Relaxed structures from a DFT study of In on Ga's site at the threading mixed (a+c) dislocation in GaN (P63mc)

They can include metastable forms and reference structures, such as a clean host or a free molecule. Learned potentials proposed many of the starting structures, and made any amorphous part.

The defect in the dipole's cell (Ga335InN336), relaxed in r2SCAN:
672
Lattice="19.2073 -19.3712 2.4399 18.9034 19.3712 -3.2153 0 0 10.3674" pbc="T T T"
N 16.952 11.995 -1.868
N 21.707 9.215 -1.775
N 20.168 11.984 -1.759
N 23.335 11.995 -1.795
N 15.479 14.844 -1.813
N 18.728 14.767 -1.661
Ga 13.676 10.168 -1.552
N 21.921 14.762 -1.639
Ga 28.036 7.446 -1.509
Ga 26.446 10.163 -1.373
N 20.631 17.535 -1.436
N 17.456 17.569 -1.447
Ga 16.891 10.119 -1.276
Ga 15.337 12.948 -1.319
Ga 24.906 7.426 -1.2
Ga 23.296 10.159 -1.18
Ga 24.936 12.915 -1.187
Ga 26.596 4.717 -1.119
Ga 18.543 7.35 -1.139
Ga 21.752 7.388 -1.084
Ga 20.112 10.133 -1.149
Ga 18.572 12.897 -1.13
Ga 21.773 12.906 -1.091
Ga 17.155 15.696 -1.004
Ga 20.329 4.612 -0.909
Ga 23.499 4.647 -0.933
Ga 20.36 15.671 -0.941
Ga 28.58 2.08 -0.782
Ga 25.454 1.91 -0.688
Ga 19.086 18.451 -0.718
Ga 35.335 0.981 -0.637
Ga 32.204 1.264 -0.61
Ga 19.141 1.822 -0.619
Ga 22.299 1.864 -0.626
Ga 30.312 -0.509 -0.482
Ga 21.06 -0.928 -0.289
Ga 24.221 -0.891 -0.314
Ga 27.36 -0.813 -0.327
N 7.083 4.642 -0.282
N 32.546 4.762 -0.238
Ga 12.851 0.536 -0.126
Ga 34.179 3.783 -0.054
N 10.355 4.576 -0.113
N 8.863 7.398 -0.063
Ga 26.214 -3.633 0.029
Ga 9.883 0.84 0.03
Ga 3.57 0.919 0.046
Ga 6.733 0.911 0.036
N 31.308 -4.389 0.12
N 10.524 10.209 0.099
Ga 29.488 -3.549 0.247
N 12.119 7.325 0.22
Ga 16.794 -3.8 0.319
Ga 5.448 3.696 0.26
Ga 8.656 3.664 0.33
N 29.536 4.786 0.276
Ga 28.024 -6.376 0.361
N 13.717 4.408 0.404
N 27.971 7.47 0.429
N 13.72 10.182 0.421
Ga 7.213 6.47 0.453
Ga 11.927 3.574 0.557
Ga 10.429 6.414 0.639
N 15.326 7.284 0.591
N 26.401 10.184 0.571
N 15.374 12.967 0.648
Ga 31.273 -6.286 0.726
N 12.202 -4.77 0.724
N 24.884 7.419 0.746
N 16.914 10.122 0.69
Ga 15.399 -6.586 0.833
Ga 31.148 4.053 0.78
N 26.576 4.691 0.821
N 18.561 7.33 0.824
N 20.112 10.134 0.808
N 23.274 10.167 0.77
N 18.572 12.914 0.829
N 24.892 12.946 0.761
N 10.638 -7.43 0.881
N 17.125 4.504 0.93
Ga 29.595 6.602 0.877
N 21.754 7.375 0.87
Ga 12.081 9.207 0.866
N 21.748 12.927 0.862
N 33.483 -1.654 0.999
N 23.513 4.622 1.018
Ga 13.672 6.289 1.018
N 17.135 15.72 0.956
N 20.324 15.702 1.015
N 20.357 4.58 1.051
Ga 28.013 9.274 1.059
Ga 13.692 12.057 1.071
N 7.547 -7.387 1.233
Ga 13.845 -4.063 1.185
Ga 33.128 -3.535 1.245
N 28.638 2.003 1.169
Ga 15.274 9.175 1.189
N 19.046 18.491 1.236
Ga 12.274 -6.582 1.332
N 9.223 -4.663 1.264
N 35.357 1.029 1.321
N 32.23 1.35 1.329
N 19.168 1.778 1.34
N 22.332 1.832 1.332
N 25.491 1.873 1.271
Ga 26.494 6.535 1.317
Ga 24.874 9.251 1.341
Ga 16.932 11.98 1.348
N 30.295 -0.535 1.446
N 16.012 1.633 1.355
Ga 28.168 3.828 1.412
Ga 16.949 6.399 1.405
Ga 18.507 9.199 1.404
Ga 23.337 11.992 1.438
Ga 15.449 14.797 1.398
Ga 10.684 -9.232 1.498
N 6.158 -4.608 1.492
Ga 23.365 6.48 1.522
Ga 21.713 9.225 1.455
Ga 20.156 11.975 1.467
N 11.202 -1.986 1.562
N 24.246 -0.927 1.641
N 27.377 -0.858 1.623
Ga 15.605 3.506 1.59
Ga 20.185 6.45 1.551
Ga 18.704 14.74 1.56
Ga 21.902 14.745 1.59
N 8.058 -1.849 1.68
N 14.765 -1.369 1.706
N 17.906 -1.061 1.726
N 21.085 -0.968 1.668
Ga 35.145 -0.859 1.736
Ga 18.807 3.65 1.748
Ga 25.124 3.731 1.689
Ga 9.159 -6.501 1.777
Ga 10.829 -3.823 1.847
N 4.896 -1.833 1.755
N 12.834 0.567 1.804
Ga 21.99 3.696 1.774
Ga 17.435 17.524 1.776
Ga 20.605 17.51 1.792
N 23.036 -3.714 1.95
Ga 32.115 -0.582 1.889
N 34.164 3.861 1.866
N 19.877 -3.752 2.024
N 26.245 -3.676 1.991
N 3.597 0.942 2.001
N 6.759 0.939 1.991
N 9.898 0.881 1.981
Ga 27.146 1.028 1.997
Ga 30.341 1.443 2.034
N 23.074 -14.723 2.12
Ga 7.764 -3.708 2.131
Ga 17.671 0.827 2.107
Ga 20.806 0.908 2.083
Ga 23.968 0.948 2.053
Ga 33.85 2.002 2.137
N 19.904 -14.718 2.187
N 21.626 -6.488 2.192
N 24.819 -6.459 2.175
N 29.514 -3.56 2.195
N 5.474 3.72 2.218
N 21.633 -11.978 2.268
N 24.831 -11.967 2.251
N 23.272 -9.224 2.262
N 26.489 -9.196 2.321
N 28.059 -6.398 2.326
N 16.772 -3.885 2.256
Ga 4.629 -3.692 2.25
Ga 14.655 0.574 2.251
N 8.688 3.699 2.292
N 16.769 -14.659 2.379
N 18.475 -11.968 2.43
N 20.095 -9.246 2.36
N 18.476 -6.539 2.375
Ga 19.558 -1.886 2.443
Ga 22.72 -1.842 2.389
Ga 25.884 -1.793 2.387
Ga 29.051 -1.668 2.37
Ga 12.88 -1.403 2.406
Ga 9.706 -1.004 2.383
Ga 6.521 -0.931 2.448
N 7.235 6.489 2.413
Ga 19.609 -18.452 2.518
Ga 16.393 -2.038 2.535
Ga 3.348 -0.925 2.484
N 11.96 3.595 2.516
N 16.938 -9.256 2.621
N 31.062 3.779 2.594
N 10.465 6.431 2.606
Ga 21.48 -15.684 2.72
N 31.34 -6.291 2.704
Ga 21.495 -4.623 2.693
Ga 24.672 -4.584 2.672
Ga 11.565 1.698 2.714
Ga 2.049 1.847 2.728
Ga 8.387 1.817 2.723
Ga 5.215 1.851 2.708
Ga 18.339 -15.674 2.83
N 15.324 -11.941 2.755
Ga 23.24 -7.37 2.846
N 15.34 -6.561 2.772
Ga 27.93 -4.495 2.801
N 29.532 6.553 2.813
N 12.116 9.199 2.839
Ga 20.065 -12.916 2.939
Ga 23.226 -12.906 2.851
Ga 21.7 -10.152 2.938
Ga 24.877 -10.124 2.912
Ga 26.445 -7.325 2.903
Ga 18.391 -4.684 2.861
Ga 7.104 4.615 2.94
Ga 32.676 4.702 2.889
Ga 28.086 -10.111 3.036
N 13.784 -9.24 3.01
Ga 20.091 -7.41 2.953
N 13.727 -3.782 3.003
N 13.733 6.298 2.996
N 27.964 9.248 3
N 13.715 12.068 3.045
Ga 18.554 -10.162 3.119
Ga 29.679 -7.27 3.14
Ga 10.361 4.532 3.1
Ga 16.935 -12.882 3.172
N 12.195 -11.892 3.204
Ga 16.969 -7.439 3.237
N 33.116 -3.533 3.199
Ga 8.852 7.382 3.153
N 15.305 9.172 3.161
N 12.212 -6.528 3.272
Ga 15.318 -4.722 3.329
N 28.079 3.74 3.347
N 26.44 6.49 3.262
N 24.847 9.234 3.287
Ga 10.489 10.197 3.311
N 16.953 11.993 3.316
Ga 15.411 -10.143 3.447
N 10.629 -9.204 3.439
Ga 31.358 -4.423 3.357
N 16.975 6.378 3.371
Ga 12.08 7.3 3.429
N 18.521 9.194 3.365
N 21.707 9.214 3.408
N 20.17 11.981 3.424
N 23.335 11.995 3.389
N 15.479 14.84 3.37
N 15.537 3.518 3.526
Ga 29.666 4.764 3.507
N 20.175 6.426 3.508
N 23.332 6.447 3.473
N 18.732 14.759 3.522
N 21.923 14.76 3.545
Ga 13.817 -12.797 3.623
N 25.059 3.678 3.635
Ga 13.757 4.419 3.641
Ga 13.676 10.167 3.632
Ga 13.838 -7.445 3.67
N 9.1 -6.462 3.72
N 35.113 -0.826 3.687
N 18.764 3.619 3.706
N 21.94 3.653 3.728
Ga 28.033 7.455 3.678
N 20.635 17.53 3.748
N 17.466 17.55 3.734
N 10.734 -3.74 3.783
N 32.08 -0.569 3.823
Ga 15.293 7.291 3.802
Ga 26.445 10.166 3.811
Ga 12.259 -10.102 3.868
Ga 16.891 10.118 3.908
Ga 15.337 12.946 3.864
Ga 12.349 -4.728 3.97
N 20.752 0.858 4.037
N 23.904 0.894 4.008
N 27.08 0.971 3.954
N 30.289 1.359 3.975
Ga 18.544 7.35 4.044
Ga 24.906 7.426 3.984
Ga 20.112 10.131 4.035
Ga 23.296 10.159 4.004
Ga 24.936 12.916 3.996
Ga 10.704 -7.414 4.126
N 7.698 -3.659 4.077
N 17.622 0.786 4.057
N 33.853 2.067 4.073
Ga 17.081 4.554 4.143
Ga 26.607 4.718 4.063
Ga 21.753 7.388 4.1
Ga 18.574 12.893 4.054
Ga 21.773 12.905 4.092
N 4.578 -3.654 4.202
Ga 33.464 -1.728 4.22
N 14.618 0.546 4.184
Ga 17.159 15.685 4.18
Ga 20.361 15.667 4.242
N 22.667 -1.893 4.344
N 25.833 -1.849 4.341
N 28.976 -1.756 4.322
N 12.826 -1.329 4.342
N 9.647 -0.953 4.343
Ga 20.33 4.612 4.275
Ga 23.503 4.647 4.251
N 19.507 -1.94 4.398
N 3.299 -0.884 4.438
N 6.464 -0.885 4.403
Ga 28.583 2.088 4.398
N 19.633 -18.421 4.474
Ga 7.573 -7.386 4.474
Ga 9.252 -4.69 4.508
N 16.391 -2.115 4.485
Ga 35.354 0.956 4.547
Ga 25.455 1.911 4.498
Ga 19.089 18.444 4.464
N 21.445 -4.663 4.645
N 24.644 -4.619 4.632
Ga 32.209 1.255 4.576
Ga 15.988 1.709 4.577
Ga 19.141 1.821 4.565
Ga 22.3 1.864 4.558
N 21.502 -15.661 4.672
Ga 6.151 -4.623 4.728
Ga 30.309 -0.503 4.717
N 11.502 1.782 4.672
N 2.004 1.888 4.681
N 5.173 1.891 4.662
N 8.348 1.865 4.68
N 18.353 -15.64 4.776
N 23.236 -12.889 4.805
N 23.221 -7.386 4.801
N 18.316 -4.74 4.805
N 27.922 -4.545 4.772
Ga 11.15 -2.073 4.795
N 32.595 4.784 4.837
N 20.06 -12.898 4.888
N 21.686 -10.149 4.889
N 24.883 -10.121 4.87
N 20.047 -7.428 4.9
N 26.449 -7.341 4.866
Ga 8.026 -1.884 4.907
Ga 14.736 -1.286 4.943
Ga 17.886 -0.998 4.948
Ga 21.06 -0.928 4.894
Ga 24.221 -0.891 4.87
Ga 27.36 -0.81 4.858
N 7.085 4.642 4.901
N 28.11 -10.111 5.002
Ga 4.868 -1.856 4.984
Ga 34.208 3.763 5.015
N 16.913 -12.853 5.113
N 18.521 -10.158 5.063
N 29.715 -7.287 5.114
Ga 12.851 0.536 5.058
N 10.356 4.576 5.071
N 8.864 7.398 5.12
Ga 18.097 -17.504 5.236
N 16.903 -7.467 5.179
Ga 23.013 -3.679 5.177
Ga 26.215 -3.632 5.213
Ga 9.884 0.839 5.213
Ga 3.573 0.917 5.23
Ga 6.735 0.911 5.22
Ga 23.113 -14.75 5.349
N 15.203 -4.812 5.267
N 31.309 -4.391 5.305
Ga 19.864 -3.711 5.256
N 10.524 10.21 5.283
Ga 19.964 -14.754 5.419
N 15.359 -10.153 5.388
Ga 21.626 -6.461 5.424
Ga 24.803 -6.431 5.401
Ga 29.49 -3.548 5.433
Ga 5.451 3.696 5.444
N 29.523 4.822 5.436
N 12.119 7.325 5.403
Ga 21.665 -11.989 5.501
Ga 24.842 -11.976 5.477
Ga 23.279 -9.214 5.492
Ga 26.476 -9.189 5.543
Ga 28.024 -6.375 5.545
Ga 16.794 -3.8 5.502
Ga 8.658 3.664 5.513
Ga 16.884 -14.696 5.627
N 13.764 -12.826 5.559
Ga 20.123 -9.236 5.597
N 13.765 -7.477 5.61
Ga 18.498 -6.508 5.615
N 13.717 4.408 5.588
Ga 7.214 6.47 5.636
N 27.972 7.477 5.62
N 13.721 10.182 5.605
Ga 18.531 -11.983 5.669
Ga 11.928 3.574 5.741
N 12.199 -10.127 5.807
Ga 31.151 4.073 5.833
Ga 10.429 6.414 5.823
N 15.327 7.284 5.775
N 26.4 10.187 5.755
N 15.374 12.968 5.832
Ga 16.987 -9.263 5.86
Ga 31.273 -6.287 5.91
N 12.202 -4.771 5.908
N 24.884 7.42 5.93
N 16.914 10.123 5.873
N 24.891 12.947 5.945
Ga 15.409 -11.962 5.996
Ga 15.398 -6.587 6.017
N 26.582 4.692 6.004
N 18.562 7.33 6.007
Ga 12.081 9.207 6.05
N 20.112 10.134 5.992
N 23.274 10.168 5.954
N 18.571 12.915 6.013
N 21.747 12.928 6.046
N 10.639 -7.433 6.065
N 17.126 4.504 6.113
Ga 29.6 6.615 6.07
N 21.755 7.375 6.054
N 17.132 15.725 6.142
N 33.481 -1.659 6.183
N 20.358 4.581 6.235
N 23.516 4.622 6.202
Ga 13.672 6.289 6.202
Ga 28.013 9.28 6.243
N 20.323 15.703 6.199
Ga 13.842 -9.267 6.255
N 28.632 2.008 6.343
Ga 13.692 12.058 6.255
Ga 12.259 -11.923 6.441
N 7.547 -7.385 6.416
N 9.223 -4.664 6.447
Ga 13.845 -4.063 6.368
Ga 33.126 -3.537 6.427
Ga 15.274 9.175 6.372
N 19.043 18.493 6.419
Ga 12.274 -6.583 6.516
N 35.404 0.977 6.5
N 32.264 1.33 6.513
N 16.012 1.634 6.539
N 19.168 1.778 6.524
N 22.331 1.832 6.515
N 25.49 1.873 6.456
Ga 26.494 6.535 6.499
Ga 24.874 9.251 6.524
Ga 16.931 11.981 6.532
N 30.291 -0.511 6.635
Ga 28.181 3.833 6.595
Ga 16.949 6.399 6.589
Ga 18.507 9.199 6.587
Ga 21.713 9.225 6.638
Ga 23.337 11.993 6.622
Ga 15.448 14.798 6.582
Ga 10.687 -9.235 6.681
N 6.158 -4.607 6.676
N 11.202 -1.986 6.746
Ga 20.185 6.45 6.734
Ga 23.365 6.48 6.706
Ga 20.155 11.976 6.651
Ga 18.702 14.743 6.744
N 24.246 -0.927 6.824
N 27.375 -0.856 6.807
Ga 15.606 3.507 6.773
Ga 21.901 14.746 6.774
N 8.058 -1.85 6.864
N 4.898 -1.834 6.939
N 14.765 -1.368 6.889
N 17.906 -1.06 6.91
N 21.085 -0.967 6.851
Ga 35.152 -0.889 6.922
Ga 18.808 3.65 6.932
Ga 25.128 3.732 6.871
N 34.305 3.757 6.906
Ga 9.16 -6.502 6.96
Ga 10.829 -3.824 7.031
N 12.834 0.567 6.988
Ga 21.992 3.697 6.957
Ga 17.431 17.534 6.963
Ga 20.602 17.512 6.975
N 23.037 -3.713 7.133
Ga 32.105 -0.576 7.074
N 18.054 -17.457 7.189
N 19.877 -3.751 7.208
N 26.245 -3.674 7.175
N 3.603 0.94 7.185
N 6.761 0.938 7.174
N 9.899 0.881 7.165
Ga 23.968 0.948 7.236
Ga 27.155 1.033 7.176
Ga 30.379 1.559 7.238
N 23.08 -14.722 7.303
Ga 7.764 -3.708 7.314
Ga 17.671 0.827 7.291
Ga 20.807 0.908 7.267
Ga 33.908 1.949 7.282
N 19.917 -14.718 7.367
N 24.833 -11.966 7.435
N 23.273 -9.223 7.445
N 21.627 -6.487 7.375
N 24.82 -6.459 7.358
N 16.773 -3.884 7.44
Ga 4.629 -3.693 7.434
N 29.516 -3.555 7.38
Ga 14.655 0.574 7.435
N 5.48 3.719 7.401
N 21.637 -11.977 7.452
N 20.098 -9.244 7.544
N 26.49 -9.195 7.505
N 28.06 -6.396 7.51
Ga 29.055 -1.655 7.546
N 8.69 3.698 7.476
N 16.816 -14.645 7.556
N 18.482 -11.964 7.615
N 18.477 -6.537 7.558
Ga 19.558 -1.885 7.627
Ga 22.72 -1.841 7.573
Ga 25.884 -1.791 7.57
Ga 12.88 -1.403 7.589
Ga 9.706 -1.004 7.567
Ga 6.521 -0.931 7.631
N 30.915 3.64 7.634
N 7.237 6.489 7.596
Ga 19.616 -18.454 7.701
Ga 16.394 -2.037 7.718
Ga 3.349 -0.926 7.668
N 11.962 3.595 7.7
N 16.942 -9.251 7.802
N 10.465 6.431 7.79
Ga 21.489 -15.684 7.902
N 15.347 -11.926 7.936
N 31.34 -6.29 7.888
Ga 21.495 -4.622 7.877
Ga 24.673 -4.583 7.855
Ga 11.565 1.698 7.898
Ga 2.056 1.845 7.91
Ga 8.388 1.817 7.907
Ga 5.218 1.85 7.891
Ga 18.359 -15.676 8.016
Ga 23.229 -12.906 8.034
Ga 23.241 -7.37 8.03
N 15.34 -6.56 7.956
Ga 18.391 -4.682 8.044
Ga 27.932 -4.492 7.984
In 32.728 4.591 8.047
N 29.549 6.527 8.012
N 12.117 9.199 8.022
Ga 20.07 -12.917 8.121
Ga 21.701 -10.151 8.121
Ga 24.878 -10.123 8.095
Ga 20.092 -7.408 8.136
Ga 26.446 -7.324 8.086
Ga 7.106 4.615 8.123
Ga 28.086 -10.111 8.22
N 13.786 -9.24 8.196
N 13.727 -3.781 8.186
N 13.734 6.298 8.18
N 27.966 9.242 8.184
N 13.716 12.069 8.229
Ga 18.556 -10.159 8.301
Ga 29.679 -7.27 8.324
Ga 10.362 4.532 8.283
Ga 8.853 7.382 8.337
N 15.305 9.173 8.345
Ga 16.946 -12.882 8.362
N 12.19 -11.887 8.376
Ga 16.971 -7.436 8.419
N 33.115 -3.532 8.383
N 26.439 6.488 8.443
N 12.212 -6.527 8.456
Ga 15.318 -4.721 8.513
Ga 31.355 -4.42 8.539
N 28.06 3.732 8.539
N 18.521 9.195 8.549
N 24.846 9.233 8.471
Ga 10.49 10.198 8.495
Ga 15.418 -10.135 8.633
N 10.631 -9.202 8.622
N 16.975 6.379 8.555
Ga 12.08 7.301 8.613
N 15.537 3.518 8.71
Ga 29.661 4.726 8.7
N 20.175 6.426 8.691
N 23.332 6.448 8.656
Ga 13.829 -12.777 8.764
N 25.052 3.676 8.817
Ga 13.757 4.418 8.825
Ga 13.839 -7.443 8.853
N 9.1 -6.461 8.903
N 35.106 -0.816 8.876
N 18.763 3.619 8.889
N 21.938 3.653 8.911
N 10.734 -3.74 8.966
N 32.084 -0.565 9.011
Ga 15.293 7.291 8.986
Ga 12.26 -10.102 9.053
N 27.08 0.967 9.139
Ga 12.349 -4.727 9.153
N 17.622 0.786 9.241
N 20.751 0.858 9.22
N 23.903 0.892 9.192
N 30.287 1.354 9.175
N 33.834 2.114 9.248
Ga 10.705 -7.413 9.309
N 7.698 -3.659 9.26
Ga 17.08 4.555 9.326
N 4.577 -3.653 9.385
Ga 33.463 -1.728 9.402
N 14.618 0.547 9.368
N 22.667 -1.894 9.527
N 25.833 -1.851 9.525
N 28.975 -1.758 9.503
N 12.825 -1.329 9.526
N 9.647 -0.953 9.527
N 19.507 -1.939 9.581
N 3.297 -0.883 9.622
N 6.463 -0.884 9.587
N 19.648 -18.43 9.656
Ga 7.572 -7.384 9.658
Ga 9.252 -4.69 9.691
N 16.391 -2.115 9.669
N 21.445 -4.663 9.829
N 24.644 -4.619 9.815
Ga 15.988 1.71 9.761
N 5.17 1.891 9.846
N 21.518 -15.663 9.856
Ga 6.15 -4.622 9.911
N 11.502 1.782 9.856
N 1.999 1.889 9.864
N 8.347 1.865 9.863
N 18.397 -15.652 9.963
N 23.239 -12.889 9.989
N 23.221 -7.386 9.985
N 26.449 -7.341 10.05
N 18.316 -4.738 9.989
N 27.921 -4.545 9.955
Ga 11.149 -2.073 9.979
N 20.064 -12.899 10.071
N 21.688 -10.149 10.072
N 24.884 -10.12 10.053
N 20.048 -7.428 10.084
Ga 8.026 -1.883 10.091
Ga 14.736 -1.286 10.127
Ga 17.886 -0.998 10.132
N 18.522 -10.16 10.246
N 28.111 -10.111 10.186
Ga 4.867 -1.855 10.167
N 16.916 -12.867 10.305
N 29.715 -7.287 10.297
Ga 18.115 -17.514 10.416
N 16.905 -7.463 10.362
Ga 19.865 -3.71 10.44
Ga 23.012 -3.679 10.36
Ga 23.12 -14.75 10.533
N 15.202 -4.811 10.451
Ga 19.985 -14.754 10.605
N 15.369 -10.142 10.574
Ga 21.626 -6.461 10.608
Ga 24.803 -6.431 10.585
N 13.759 -12.752 10.69
Ga 21.668 -11.988 10.685
Ga 24.844 -11.975 10.661
Ga 23.279 -9.213 10.675
Ga 26.477 -9.189 10.727
Ga 16.917 -14.72 10.795
Ga 20.124 -9.237 10.78
N 13.765 -7.475 10.794
Ga 18.5 -6.506 10.799
Ga 18.533 -11.985 10.852
N 12.193 -10.121 10.993
Ga 16.994 -9.257 11.046
Ga 15.41 -11.953 11.177
Ga 13.842 -9.266 11.436
Ga 12.266 -11.916 11.63
N 18.046 -17.455 12.371
